Relaxed structures from a DFT study of an O vacancy holding one H in amorphous InGaZnO4 (cooled at 270 K/ps)

They can include metastable forms and reference structures, such as a clean host or a free molecule. Learned potentials proposed many of the starting structures, and made any amorphous part.

A periodic cell (Ga24HIn24O95Zn24, net moment 1 μB), relaxed in r2SCAN:
168
Lattice="12.8664 0 0 0 12.8664 0 0 0 12.8664" pbc="T T T"
O 3.783 7.055 0.043
Zn 2.393 5.67 0.101
In 7.385 0.365 0.262
O 7.754 4.067 0.274
O 6.721 7.073 0.524
O 9.769 6.714 0.607
O 5.125 0.774 0.667
Zn 9.744 10.852 0.692
Ga 3.302 8.782 0.763
Zn 3.66 12.255 0.81
O 11.83 4.461 0.853
Zn 10.684 0.819 1.077
O 4.109 10.455 1.125
Zn 8.22 8.184 1.163
In 3.478 2.445 1.284
Ga 0.318 3.297 1.326
O 8.128 11.656 1.338
In 0.212 10.138 1.421
O 12.528 1.508 1.49
O 2.138 4.174 1.473
O 2.326 0.695 1.613
O 5.001 4.64 1.674
O 1.698 8.748 1.724
Ga 10.676 5.626 1.801
Zn 8.074 3.235 2.026
Zn 5.463 6.534 2.05
O 7.401 1.455 2.086
O 11.072 10.079 2.087
O 4.257 8.071 2.448
O 9.303 4.652 2.546
O 10.225 0.276 2.855
Zn 5.583 0.905 2.942
O 11.302 6.893 3.024
O 8.38 8.752 2.987
Zn 8.21 12.571 2.973
O 4.283 2.277 3.127
In 4.784 10.137 3.08
O 0.483 11.589 3.074
In 0.987 0.846 3.24
Ga 2.077 4.564 3.341
O 1.311 6.193 3.284
Zn 11.41 11.678 3.335
O 0.708 3.235 3.365
O 6.862 6.5 3.472
O 5.799 11.912 3.46
Zn 5.195 3.953 3.587
In 2.399 7.982 3.625
In 10.348 8.793 3.609
O 7.132 3.7 3.915
Ga 8.177 5.279 3.887
Ga 12.636 6.663 4.28
Ga 7.166 8.131 4.286
O 3.529 4.66 4.426
O 3.054 9.915 4.364
O 12.338 1.118 4.71
In 10.199 1.249 4.737
O 5.788 9.258 4.692
Zn 1.649 11.161 4.688
O 8.223 0.333 4.772
O 10.644 3.239 4.828
O 0.568 8.279 4.761
O 10.556 10.726 4.775
O 2.231 0.287 4.958
Ga 12.506 3.271 4.994
Zn 7.221 2.143 5.125
O 9.41 5.688 5.191
O 5.584 1.177 5.257
O 12.599 5.181 5.415
O 10.862 8.21 5.559
In 6.11 12.046 5.566
O 3.191 7.33 5.677
Zn 3.771 1.23 5.879
O 8.013 7.997 5.871
O 5.638 5.491 6.017
Ga 3.821 5.593 6.031
Zn 9.254 11.653 6.029
In 4.193 9.166 6.195
Ga 11.551 9.906 6.218
O 0.261 11.278 6.179
O 0.908 2.733 6.256
Ga 9.659 4.157 6.286
In 0.657 0.604 6.416
O 8.407 2.768 6.525
Ga 9.587 7.162 6.516
Zn 1.324 8.038 6.548
O 7.553 11.056 6.579
O 4.455 11.204 6.572
O 10.075 0.518 6.741
H 3.247 2.459 6.852
Ga 12.383 5.257 7.292
O 11.105 3.811 7.402
Ga 6.754 5.178 7.353
O 10.461 10.809 7.446
O 8.589 5.302 7.505
In 7.5 9.245 7.515
O 3.01 4.866 7.557
O 12.662 9.203 7.559
O 2.432 9.433 7.553
Ga 2.015 3.268 7.694
O 0.738 6.645 7.729
O 4.528 0.636 7.839
Ga 8.95 1.557 7.815
O 10.969 6.44 7.777
O 5.538 8.671 7.765
Ga 0.998 10.661 7.895
O 1.905 12.399 7.98
O 12.481 1.133 8.242
O 9.15 8.117 8.198
Ga 3.765 11.88 8.16
Zn 11.097 12.547 8.213
O 6.199 3.727 8.427
O 7.523 0.655 8.51
O 0.489 4.156 8.562
In 5.816 1.786 8.899
Ga 11.751 2.865 8.87
O 6.623 6.215 8.938
In 12.124 7.791 9.008
Zn 9.809 10.041 9.096
O 10.016 1.968 9.247
In 2.061 5.897 9.18
Ga 5.439 7.562 9.199
In 9.315 6.202 9.33
O 2.292 2.308 9.448
O 3.675 7.204 9.419
Zn 1.164 0.678 9.461
O 7.886 10.216 9.511
In 2.758 9.045 9.672
O 3.748 10.915 9.728
Zn 7.576 12.052 9.739
O 0.907 10.612 9.814
Ga 6.64 4.583 10.032
O 10.477 11.977 9.963
O 1.072 7.697 10.132
O 11.1 9.218 10.227
O 8.453 4.625 10.524
O 11.285 6.382 10.582
O 11.748 3.159 10.722
O 5.824 8.38 10.839
O 12.818 0.333 10.924
In 10.765 0.957 10.996
O 6.48 2.769 10.991
O 1.928 4.9 11.036
O 8.627 7.264 11.008
Zn 7.704 9.007 11.049
Ga 2.282 3.107 11.104
In 12.094 10.987 11.162
Zn 2.319 11.179 11.241
O 5.531 5.395 11.31
O 6.654 12.667 11.298
In 4.802 0.888 11.384
Zn 8.503 3.003 11.571
In 12.449 4.921 11.601
O 2.93 0.039 11.852
In 10.496 7.989 11.9
O 2.467 9.183 11.901
Ga 0.907 8.075 11.956
O 3.883 2.855 12.111
Ga 5.419 7.084 12.058
Zn 8.268 5.856 12.408
O 9.318 1.504 12.477
O 1.113 2.667 12.483
O 12.304 9.065 12.514
O 8.944 9.348 12.618
In 5.711 3.907 12.74
O 0.632 6.449 12.732
O 0.864 11.351 12.731
O 10.982 12.139 12.731
In 0.901 0.566 12.791

A periodic cell (Ga24HIn24O95Zn24, net moment 1 μB), relaxed in HSE06:
168
Lattice="12.8664 0 0 0 12.8664 0 0 0 12.8664" pbc="T T T"
O 3.784 7.066 0.041
Zn 2.394 5.672 0.084
In 7.393 0.356 0.259
O 7.75 4.07 0.279
O 6.721 7.084 0.521
O 9.782 6.709 0.593
O 5.127 0.767 0.673
Zn 9.754 10.84 0.69
Ga 3.286 8.778 0.768
Zn 3.668 12.251 0.811
O 11.843 4.469 0.853
Zn 10.706 0.805 1.068
O 4.096 10.444 1.137
Zn 8.235 8.176 1.16
In 3.47 2.437 1.285
Ga 0.325 3.296 1.316
O 8.152 11.672 1.335
In 0.215 10.142 1.409
O 12.547 1.509 1.477
O 2.142 4.165 1.474
O 2.323 0.7 1.616
O 5.014 4.651 1.672
O 1.688 8.758 1.735
Ga 10.678 5.628 1.798
Zn 8.065 3.248 2.032
O 7.409 1.452 2.064
Zn 5.473 6.546 2.055
O 11.09 10.069 2.096
O 4.235 8.064 2.453
O 9.312 4.659 2.556
O 10.262 0.292 2.86
Zn 5.591 0.89 2.918
O 11.302 6.885 3.031
O 8.402 8.735 2.989
Zn 8.262 12.612 2.956
O 4.301 2.275 3.106
In 4.758 10.123 3.087
O 0.491 11.593 3.062
In 0.981 0.842 3.234
Ga 2.08 4.558 3.336
O 1.323 6.187 3.285
Zn 11.42 11.667 3.341
O 0.709 3.236 3.365
O 6.873 6.502 3.482
O 5.752 11.898 3.467
Zn 5.196 3.95 3.578
In 2.391 7.98 3.629
In 10.36 8.792 3.613
O 7.142 3.696 3.913
Ga 8.181 5.276 3.896
Ga 12.645 6.645 4.27
Ga 7.175 8.137 4.283
O 3.524 4.65 4.426
O 3.045 9.903 4.372
O 12.351 1.114 4.712
In 10.223 1.249 4.748
O 5.776 9.239 4.675
Zn 1.648 11.169 4.685
O 8.255 0.357 4.757
O 0.57 8.251 4.763
O 10.556 10.727 4.775
O 2.225 0.293 4.95
O 10.656 3.229 4.863
Ga 12.517 3.274 4.998
Zn 7.231 2.136 5.132
O 9.392 5.679 5.218
O 5.595 1.161 5.262
O 12.599 5.18 5.421
O 10.847 8.226 5.561
In 6.08 12.03 5.552
O 3.201 7.326 5.676
Zn 3.777 1.238 5.874
O 8.014 8.012 5.867
O 5.631 5.455 6.033
Ga 3.821 5.586 6.027
Zn 9.239 11.663 6.023
In 4.196 9.153 6.194
Ga 11.534 9.914 6.228
O 0.257 11.285 6.186
O 0.911 2.728 6.259
Ga 9.653 4.157 6.311
In 0.669 0.605 6.411
O 8.401 2.774 6.549
Ga 9.581 7.173 6.518
O 7.533 11.053 6.548
Zn 1.32 8.035 6.551
O 4.451 11.184 6.574
O 10.059 0.523 6.745
H 3.254 2.465 6.867
Ga 12.374 5.264 7.297
O 11.093 3.83 7.43
Ga 6.742 5.162 7.372
O 10.442 10.817 7.441
O 8.574 5.301 7.528
In 7.501 9.255 7.505
O 2.423 9.43 7.549
O 2.997 4.873 7.553
O 12.65 9.212 7.561
Ga 2.009 3.276 7.697
O 0.727 6.647 7.739
O 4.53 0.619 7.844
Ga 8.946 1.56 7.829
O 10.962 6.454 7.781
O 5.551 8.663 7.754
Ga 0.996 10.66 7.889
O 1.903 12.394 7.976
O 12.49 1.139 8.229
O 9.129 8.117 8.193
Ga 3.756 11.87 8.154
Zn 11.095 12.56 8.204
O 6.192 3.714 8.45
O 7.52 0.673 8.538
O 0.488 4.159 8.551
In 5.798 1.781 8.894
Ga 11.76 2.867 8.872
O 6.585 6.199 8.944
In 12.119 7.797 9.004
Zn 9.814 10.059 9.104
O 10.039 1.943 9.248
In 2.061 5.904 9.172
Ga 5.426 7.566 9.193
In 9.309 6.208 9.326
O 3.66 7.223 9.406
Zn 1.161 0.69 9.452
O 2.29 2.319 9.451
O 7.886 10.227 9.502
In 2.734 9.046 9.664
O 3.735 10.895 9.713
Zn 7.523 12.05 9.746
O 0.905 10.618 9.81
Ga 6.632 4.579 10.044
O 10.525 11.969 9.962
O 1.062 7.704 10.123
O 11.102 9.214 10.224
O 8.444 4.633 10.529
O 11.282 6.389 10.58
O 11.756 3.181 10.716
O 5.825 8.37 10.833
O 12.825 0.351 10.933
In 10.773 0.94 10.992
O 6.468 2.776 11.017
O 1.939 4.903 11.018
O 8.636 7.267 10.997
Zn 7.704 9.003 11.036
Ga 2.287 3.114 11.104
In 12.107 10.988 11.158
Zn 2.326 11.173 11.241
O 5.536 5.398 11.326
O 6.636 12.669 11.319
In 4.806 0.906 11.405
Zn 8.491 3.004 11.581
In 12.434 4.933 11.596
O 2.946 0.03 11.856
In 10.493 7.991 11.887
Ga 0.895 8.077 11.943
O 2.453 9.178 11.901
O 3.883 2.861 12.13
Ga 5.419 7.089 12.061
Zn 8.272 5.856 12.399
O 9.33 1.493 12.454
O 1.129 2.664 12.483
O 12.299 9.066 12.507
O 8.951 9.34 12.612
In 5.712 3.918 12.748
O 0.635 6.445 12.704
O 0.857 11.359 12.73
O 10.984 12.129 12.718
In 0.921 0.569 12.784

A periodic cell (Ga24HIn24O95Zn24, charge -1), relaxed in r2SCAN:
168
Lattice="12.8664 0 0 0 12.8664 0 0 0 12.8664" pbc="T T T"
In 5.756 3.932 0.019
O 3.765 7.074 0.001
Zn 2.405 5.663 0.091
In 7.37 0.405 0.286
O 7.819 4.21 0.419
O 6.715 7.166 0.537
O 5.113 0.8 0.614
O 9.791 6.759 0.625
Ga 3.315 8.794 0.746
Zn 9.723 10.89 0.702
Zn 3.713 12.243 0.72
O 11.845 4.473 0.835
Zn 10.692 0.836 1.1
O 4.128 10.456 1.126
In 3.429 2.37 1.181
Zn 8.23 8.253 1.152
Ga 0.328 3.301 1.309
In 0.208 10.147 1.406
O 8.117 11.686 1.377
O 12.54 1.514 1.481
O 2.143 4.163 1.454
O 2.315 0.63 1.598
O 5.004 4.745 1.743
O 1.691 8.743 1.68
Ga 10.697 5.644 1.794
O 7.379 1.495 2.101
Zn 8.127 3.254 2.088
Zn 5.51 6.602 2.085
O 11.072 10.084 2.084
O 4.243 8.081 2.424
O 9.398 4.647 2.623
O 10.222 0.292 2.87
Zn 5.553 0.932 2.965
O 4.223 2.313 3.033
O 11.329 6.902 3.026
O 8.412 8.8 2.972
Zn 8.178 12.59 3.008
In 4.767 10.166 3.105
O 0.465 11.58 3.073
In 0.975 0.838 3.214
Ga 2.117 4.523 3.322
O 1.338 6.153 3.273
Zn 11.391 11.681 3.332
O 0.712 3.228 3.359
O 6.922 6.528 3.485
O 5.744 11.94 3.541
Zn 5.2 3.935 3.569
In 2.397 7.96 3.583
In 10.373 8.802 3.618
O 7.154 3.744 3.907
Ga 8.222 5.305 3.907
Ga 12.664 6.63 4.266
Ga 7.212 8.17 4.268
O 3.02 9.876 4.335
O 3.528 4.581 4.463
O 5.749 9.163 4.645
O 12.341 1.123 4.709
O 0.585 8.247 4.741
Zn 1.646 11.141 4.673
O 8.222 0.384 4.782
In 10.204 1.253 4.757
O 10.531 10.755 4.783
O 2.224 0.291 4.916
O 10.648 3.242 4.864
Ga 12.514 3.266 4.991
O 5.566 1.313 5.084
Zn 7.253 2.185 5.103
O 9.42 5.717 5.244
O 12.608 5.171 5.422
O 10.887 8.239 5.568
Zn 3.734 1.345 5.723
O 3.185 7.25 5.659
In 5.968 12.186 5.695
O 8.08 8.099 5.841
Ga 3.831 5.528 6.049
Zn 9.186 11.681 6.028
O 5.643 5.373 6.093
In 4.211 9.025 6.168
Ga 11.519 9.946 6.233
O 0.262 11.274 6.173
O 0.925 2.723 6.25
Ga 9.654 4.168 6.321
In 0.664 0.593 6.404
O 8.386 2.79 6.54
Ga 9.601 7.207 6.527
Zn 1.297 8.035 6.535
O 4.409 11.022 6.508
O 7.469 11.084 6.523
O 10.038 0.532 6.755
H 3.267 2.433 6.886
Ga 12.368 5.261 7.297
O 4.678 0.438 7.406
O 11.102 3.815 7.422
Ga 6.741 5.026 7.446
O 10.406 10.828 7.447
O 8.572 5.252 7.55
In 7.48 9.289 7.5
O 3.004 4.839 7.581
O 12.63 9.219 7.564
O 2.408 9.386 7.552
Ga 1.996 3.256 7.707
O 0.724 6.647 7.727
O 5.569 8.554 7.74
Ga 8.891 1.565 7.836
O 10.954 6.45 7.779
Ga 0.999 10.645 7.893
O 1.922 12.402 7.946
Ga 3.755 11.823 8.036
O 12.483 1.123 8.227
O 9.109 8.111 8.207
Zn 11.052 12.577 8.227
O 7.475 0.634 8.484
O 6.245 3.575 8.541
O 0.477 4.16 8.561
In 5.612 1.623 8.816
Ga 11.745 2.852 8.875
O 6.611 6.083 9.012
In 12.118 7.794 9.012
Zn 9.787 10.05 9.105
O 10.024 1.936 9.235
In 2.049 5.899 9.177
Ga 5.469 7.471 9.197
In 9.269 6.195 9.341
O 2.26 2.293 9.427
O 3.686 7.174 9.41
Zn 1.153 0.648 9.454
O 7.864 10.237 9.488
O 3.754 10.921 9.647
In 2.807 9.032 9.659
O 0.9 10.656 9.799
Zn 7.587 12.089 9.779
O 10.453 11.984 9.979
O 1.083 7.718 10.12
Ga 6.66 4.437 10.153
O 11.096 9.234 10.216
O 8.49 4.625 10.592
O 11.283 6.396 10.579
O 11.747 3.159 10.725
O 5.824 8.357 10.811
O 12.796 0.341 10.917
In 10.744 0.968 11.016
O 1.895 4.885 11.02
O 8.628 7.296 11.014
Zn 7.688 9.035 11.034
Ga 2.304 3.097 11.086
In 12.087 10.999 11.158
Zn 2.335 11.211 11.185
In 4.871 0.948 11.281
O 6.589 2.786 11.305
O 5.578 5.374 11.393
O 6.71 12.584 11.375
In 12.456 4.935 11.582
O 2.945 0.056 11.827
Zn 8.559 3.086 11.765
In 10.5 8.011 11.895
Ga 0.931 8.094 11.949
O 2.488 9.215 11.869
O 3.894 2.92 12.085
Ga 5.424 7.082 12.062
Zn 8.264 5.922 12.426
O 1.148 2.639 12.483
O 12.31 9.066 12.499
O 9.376 1.539 12.554
O 8.95 9.392 12.594
O 0.65 6.462 12.715
O 0.857 11.338 12.702
O 10.986 12.145 12.743
In 0.911 0.545 12.772

A periodic cell (Ga24HIn24O95Zn24, charge -1), relaxed in HSE06:
168
Lattice="12.8664 0 0 0 12.8664 0 0 0 12.8664" pbc="T T T"
In 5.761 3.944 0.016
O 3.77 7.083 0.002
Zn 2.407 5.664 0.077
In 7.358 0.392 0.286
O 7.819 4.204 0.418
O 6.716 7.165 0.535
O 5.111 0.797 0.608
O 9.803 6.749 0.609
Zn 9.73 10.878 0.694
Zn 3.719 12.241 0.726
O 11.859 4.481 0.836
Ga 3.301 8.79 0.751
Zn 10.711 0.826 1.083
Zn 8.245 8.233 1.149
O 4.116 10.445 1.135
In 3.44 2.365 1.187
Ga 0.338 3.299 1.297
In 0.21 10.151 1.397
O 8.139 11.703 1.371
O 12.56 1.515 1.47
O 2.147 4.152 1.455
O 2.315 0.646 1.6
O 5.02 4.745 1.736
O 1.682 8.754 1.692
Ga 10.698 5.644 1.792
O 7.383 1.49 2.083
Zn 8.116 3.265 2.092
Zn 5.515 6.608 2.088
O 11.091 10.075 2.093
O 4.222 8.072 2.43
O 9.4 4.657 2.63
O 10.264 0.313 2.872
Zn 5.565 0.918 2.976
O 4.248 2.31 3.021
O 11.327 6.895 3.033
O 8.433 8.777 2.974
Zn 8.247 12.639 2.982
In 4.741 10.15 3.109
O 0.475 11.588 3.062
In 0.972 0.838 3.209
Ga 2.117 4.519 3.317
O 1.348 6.15 3.273
Zn 11.402 11.674 3.337
O 0.714 3.229 3.362
O 6.928 6.527 3.496
Zn 5.203 3.937 3.562
In 2.388 7.961 3.587
In 10.383 8.803 3.619
O 5.687 11.923 3.554
O 7.164 3.738 3.909
Ga 8.223 5.302 3.916
Ga 12.672 6.616 4.256
Ga 7.218 8.173 4.266
O 3.011 9.865 4.342
O 3.524 4.582 4.457
O 5.742 9.149 4.629
O 12.355 1.12 4.712
O 0.587 8.222 4.745
Zn 1.646 11.151 4.669
O 8.261 0.405 4.765
In 10.23 1.257 4.77
O 10.532 10.758 4.782
O 2.22 0.298 4.912
O 10.662 3.236 4.895
Ga 12.527 3.27 4.996
O 5.58 1.285 5.096
Zn 7.262 2.175 5.113
O 9.398 5.709 5.271
O 12.609 5.171 5.427
O 10.874 8.256 5.566
Zn 3.743 1.34 5.733
O 3.198 7.252 5.663
In 5.94 12.156 5.684
O 8.079 8.112 5.838
Ga 3.83 5.524 6.045
Zn 9.173 11.691 6.023
O 5.634 5.346 6.105
In 4.219 9.016 6.167
Ga 11.505 9.956 6.239
O 0.258 11.281 6.181
O 0.932 2.718 6.254
Ga 9.647 4.168 6.346
In 0.676 0.595 6.401
Ga 9.598 7.221 6.525
Zn 1.294 8.036 6.54
O 4.399 11.006 6.515
O 7.453 11.084 6.51
O 8.385 2.79 6.559
O 10.026 0.537 6.758
H 3.279 2.438 6.903
Ga 12.359 5.269 7.301
O 4.675 0.421 7.42
O 11.092 3.834 7.447
O 10.391 10.836 7.441
Ga 6.728 5.012 7.461
In 7.484 9.294 7.495
O 2.99 4.848 7.575
O 8.555 5.24 7.576
O 12.618 9.227 7.566
O 2.397 9.389 7.553
Ga 1.989 3.266 7.711
O 0.713 6.652 7.737
O 5.582 8.555 7.734
Ga 8.886 1.564 7.848
O 10.947 6.463 7.781
Ga 0.993 10.645 7.89
O 1.917 12.398 7.946
Ga 3.742 11.811 8.037
O 12.49 1.132 8.215
O 9.092 8.107 8.199
Zn 11.051 12.592 8.219
O 7.47 0.646 8.505
O 6.23 3.564 8.555
O 0.474 4.166 8.55
In 5.598 1.616 8.821
Ga 11.75 2.857 8.877
O 6.571 6.072 9.011
In 12.112 7.8 9.009
Zn 9.797 10.075 9.114
O 10.041 1.913 9.236
In 2.048 5.907 9.169
Ga 5.456 7.476 9.191
In 9.264 6.199 9.334
Zn 1.148 0.665 9.447
O 2.255 2.308 9.43
O 3.671 7.193 9.396
O 7.869 10.242 9.482
O 3.739 10.903 9.64
In 2.78 9.033 9.653
O 0.894 10.661 9.798
Zn 7.533 12.083 9.78
O 10.5 11.978 9.976
O 1.073 7.724 10.112
Ga 6.651 4.435 10.156
O 11.098 9.23 10.215
O 8.478 4.636 10.593
O 11.286 6.404 10.578
O 11.749 3.184 10.717
O 5.828 8.344 10.806
O 12.804 0.359 10.927
In 10.754 0.953 11.01
O 1.901 4.891 11.002
O 8.639 7.297 11.001
Zn 7.689 9.028 11.024
Ga 2.308 3.107 11.088
In 12.099 11 11.158
Zn 2.336 11.201 11.189
In 4.864 0.955 11.288
O 6.582 2.797 11.316
O 5.582 5.378 11.401
O 6.691 12.582 11.389
In 12.449 4.946 11.577
O 2.95 0.044 11.833
Zn 8.548 3.081 11.763
In 10.499 8.01 11.883
Ga 0.918 8.095 11.937
O 2.473 9.207 11.87
O 3.89 2.929 12.104
Ga 5.426 7.085 12.065
Zn 8.274 5.913 12.411
O 9.393 1.53 12.529
O 1.153 2.643 12.475
O 12.306 9.066 12.494
O 8.956 9.378 12.592
O 0.655 6.459 12.691
O 0.847 11.347 12.705
O 10.988 12.133 12.73
In 0.932 0.551 12.766

A periodic cell (Ga24HIn24O95Zn24, charge +1), relaxed in r2SCAN:
168
Lattice="12.8664 0 0 0 12.8664 0 0 0 12.8664" pbc="T T T"
In 7.476 0.31 0.101
Zn 2.362 5.745 0.139
O 3.819 7.045 0.145
O 7.792 4.083 0.275
O 6.668 7 0.51
O 9.738 6.75 0.571
O 5.278 0.76 0.673
Zn 9.673 10.763 0.67
O 11.733 4.469 0.845
Ga 3.294 8.803 0.833
Zn 3.749 12.361 0.832
Zn 10.71 0.71 1.032
Zn 8.162 8.148 1.083
O 4.084 10.519 1.179
O 8.063 11.629 1.333
Ga 0.217 3.321 1.367
In 0.162 10.112 1.399
O 12.492 1.466 1.474
O 2.109 4.285 1.522
In 3.51 2.656 1.562
O 2.374 0.862 1.693
O 4.98 4.543 1.771
Ga 10.662 5.705 1.791
O 1.701 8.808 1.812
O 7.616 1.485 1.935
Zn 8.183 3.3 2.023
Zn 5.392 6.552 2.042
O 11.006 10.05 2.063
O 4.255 8.144 2.517
Zn 5.845 0.921 2.554
O 9.264 4.795 2.566
O 10.259 0.268 2.889
O 8.316 8.796 2.88
Zn 8.328 12.628 2.881
O 11.289 6.964 3.012
In 4.697 10.272 3.134
O 0.418 11.549 3.055
In 0.826 0.807 3.183
O 4.54 2.197 3.316
O 0.594 3.324 3.289
Zn 11.353 11.601 3.318
Ga 1.92 4.709 3.372
O 1.215 6.346 3.404
O 6.774 6.562 3.531
In 10.253 8.761 3.595
In 2.399 8.059 3.702
O 5.251 12.27 3.718
Zn 5.237 4.077 3.763
O 7.164 3.706 3.882
Ga 8.125 5.349 3.915
Ga 7.135 8.25 4.229
O 3.465 4.731 4.354
Ga 12.517 6.849 4.424
O 3.074 10.005 4.492
O 8.034 0.338 4.664
Zn 3.954 0.884 4.66
O 10.594 3.245 4.73
O 5.856 9.507 4.694
Zn 1.515 11.091 4.669
O 2.189 0.217 4.772
O 12.334 1.135 4.779
In 10.178 1.243 4.78
O 10.636 10.579 4.78
Ga 12.449 3.312 4.945
O 0.603 8.451 4.874
Zn 7.175 2.14 5.026
O 9.339 5.674 5.258
O 12.546 5.229 5.389
O 11.015 8.046 5.506
In 6.259 12.073 5.608
O 3.299 7.441 5.672
O 8.206 8.18 5.689
O 5.544 1.276 5.842
O 1.105 2.811 5.94
O 5.669 5.258 5.898
Ga 3.877 5.688 5.93
Zn 9.379 11.442 6.047
Ga 11.715 9.788 6.195
Ga 9.654 4.091 6.275
In 4.234 9.355 6.271
O 0.303 11.322 6.252
In 0.872 0.697 6.399
O 8.475 2.618 6.4
Ga 9.636 7.143 6.475
Zn 1.44 8.023 6.624
O 7.652 11.008 6.576
O 10.035 0.357 6.675
O 4.668 11.382 6.882
O 11.206 3.699 7.26
Ga 6.717 5.031 7.338
Ga 12.421 5.211 7.26
Ga 2.173 3.278 7.39
O 3.047 4.943 7.394
O 10.568 10.664 7.434
In 7.555 9.185 7.487
O 8.545 5.042 7.558
O 12.772 9.159 7.597
O 2.514 9.464 7.605
O 0.742 6.609 7.729
O 5.603 8.543 7.666
Ga 8.901 1.421 7.756
O 10.962 6.334 7.776
In 5.557 1.716 7.883
Ga 1.062 10.675 7.925
O 2.043 12.405 8.021
O 9.079 7.931 8.134
Zn 11.219 12.487 8.082
O 7.35 0.604 8.242
O 12.585 1.1 8.179
O 6.091 3.591 8.39
O 0.616 4.04 8.447
Ga 3.823 11.856 8.465
Ga 11.808 2.804 8.777
O 6.514 6.049 8.899
In 12.083 7.742 8.994
O 10.046 1.863 9.104
In 2.068 5.79 9.125
Ga 5.409 7.467 9.131
O 4.643 0.48 9.208
H 2.794 2.254 9.179
Zn 9.81 10.22 9.171
In 9.255 6.072 9.301
O 3.643 7.14 9.394
O 7.864 10.24 9.439
Zn 1.126 0.502 9.51
Zn 7.228 12.055 9.546
In 2.714 8.957 9.737
O 0.93 10.687 9.837
O 3.756 10.734 9.912
O 10.636 11.971 9.873
O 2.428 1.939 10.047
Ga 6.504 4.386 10.03
O 1.031 7.664 10.139
O 11.063 9.193 10.187
O 8.329 4.517 10.487
O 11.712 3.151 10.607
O 11.245 6.332 10.574
O 5.805 8.29 10.769
In 10.774 0.967 10.908
O 8.582 7.202 10.947
Zn 7.663 8.97 10.948
O 12.807 0.365 11.007
O 1.937 4.912 11.036
O 6.341 2.684 11.124
In 12.12 10.987 11.181
O 6.592 12.618 11.234
In 4.848 0.989 11.282
O 5.455 5.309 11.317
Ga 2.316 3.185 11.393
Zn 2.392 11.129 11.378
Zn 8.447 2.965 11.588
In 12.399 4.872 11.604
In 10.443 7.975 11.833
O 3.024 0.024 11.94
Ga 5.389 7.023 12.016
Ga 0.849 8.035 11.956
O 2.424 9.114 11.981
O 9.335 1.458 12.384
O 3.868 2.845 12.356
Zn 8.246 5.837 12.363
O 0.956 2.77 12.546
O 12.27 9.067 12.491
O 8.86 9.323 12.531
O 0.576 6.419 12.747
O 10.891 12.046 12.702
In 1.014 0.614 12.799
In 5.739 3.89 12.812
O 0.869 11.383 12.771
